Relaxed structures: Mo0.25W0.75Te2 on HfNBr

In the stack, the two sheets are strained by up to about 3% to share a cell.

The stack (Br26Hf26Mo3N26Te24W9), relaxed in r2SCAN+rVV10:
114
Lattice="12.637 0 0 -6.3185 10.944 0 0 0 27.8324" pbc="T T F"
Br 1.944 0.561 6.933
Br 11.179 1.403 6.933
Br 7.777 2.245 6.933
Br 4.375 3.086 6.933
Br 0.973 3.928 6.933
Br -2.43 4.771 6.933
Br 6.804 5.612 6.933
Br 3.402 6.454 6.933
Br 0 7.296 6.933
Br -3.403 8.138 6.933
Br 5.833 8.98 6.933
Br 2.431 9.822 6.933
Br -0.972 10.663 6.933
Hf 0 0.001 8.93
Hf 9.234 0.842 8.93
Hf 5.833 1.684 8.93
Hf 2.431 2.527 8.931
Hf -0.973 3.368 8.931
Hf 8.263 4.208 8.93
Hf 4.861 5.05 8.931
Hf 1.458 5.893 8.931
Hf -1.943 6.734 8.931
Hf 7.291 7.575 8.93
Hf 3.887 8.418 8.93
Hf 0.486 9.26 8.931
Hf -2.915 10.103 8.93
N 7.29 0.28 9.397
N 3.888 1.123 9.395
N 0.486 1.965 9.396
N 9.721 2.805 9.396
N 6.319 3.648 9.397
N 2.916 4.491 9.397
N -0.486 5.331 9.396
N 8.75 6.173 9.396
N 5.347 7.015 9.395
N 1.944 7.857 9.396
N -1.458 8.699 9.396
N -4.86 9.541 9.395
N 4.374 10.382 9.395
N -0.001 0 11.125
N 9.233 0.841 11.128
N 5.833 1.685 11.129
N 2.43 2.527 11.128
N -0.973 3.367 11.129
N 8.263 4.209 11.129
N 4.861 5.05 11.129
N 1.458 5.893 11.13
N -1.943 6.735 11.129
N 7.292 7.576 11.126
N 3.888 8.417 11.127
N 0.486 9.26 11.13
N -2.915 10.104 11.127
Hf 7.29 0.281 11.594
Hf 3.889 1.124 11.593
Hf 0.486 1.965 11.592
Hf 9.72 2.806 11.594
Hf 6.319 3.648 11.595
Hf 2.917 4.49 11.595
Hf -0.486 5.331 11.596
Hf 8.75 6.173 11.593
Hf 5.347 7.015 11.592
Hf 1.944 7.857 11.595
Hf -1.458 8.699 11.594
Hf -4.86 9.541 11.589
Hf 4.374 10.383 11.591
Br 1.938 0.566 13.581
Br 11.173 1.397 13.587
Br 7.777 2.243 13.6
Br 4.372 3.089 13.598
Br 0.966 3.929 13.597
Br -2.428 4.772 13.598
Br 6.812 5.613 13.593
Br 3.406 6.45 13.596
Br 0.002 7.298 13.602
Br -3.397 8.145 13.585
Br 5.836 8.975 13.578
Br 2.431 9.814 13.594
Br -0.974 10.669 13.595
Te 2.421 0.166 17.282
Te 8.735 0.175 17.277
Te -0.738 1.999 17.278
Te 5.576 1.991 17.27
Te 2.419 3.819 17.277
Te 8.735 3.819 17.271
Te -0.741 5.64 17.269
Te 5.569 5.644 17.274
Te -3.906 7.46 17.284
Te 2.413 7.469 17.272
Te -0.743 9.285 17.273
Te 5.571 9.294 17.285
Mo 0.312 0.172 19.04
W 6.623 0.17 19.033
W 3.474 1.989 19.036
W 9.79 2.001 19.035
W 0.306 3.82 19.036
Mo 6.628 3.818 19.033
W -2.843 5.634 19.036
W 3.471 5.649 19.036
Mo 0.309 7.464 19.036
W 6.619 7.463 19.039
W -2.845 9.292 19.038
W 3.467 9.286 19.037
Te 2.418 0.17 20.799
Te 8.733 0.172 20.792
Te -0.744 1.996 20.798
Te 5.576 1.993 20.796
Te 2.416 3.819 20.792
Te 8.735 3.818 20.796
Te -0.743 5.641 20.798
Te 5.574 5.641 20.797
Te -3.902 7.464 20.793
Te 2.416 7.466 20.797
Te -0.743 9.291 20.796
Te 5.573 9.29 20.799
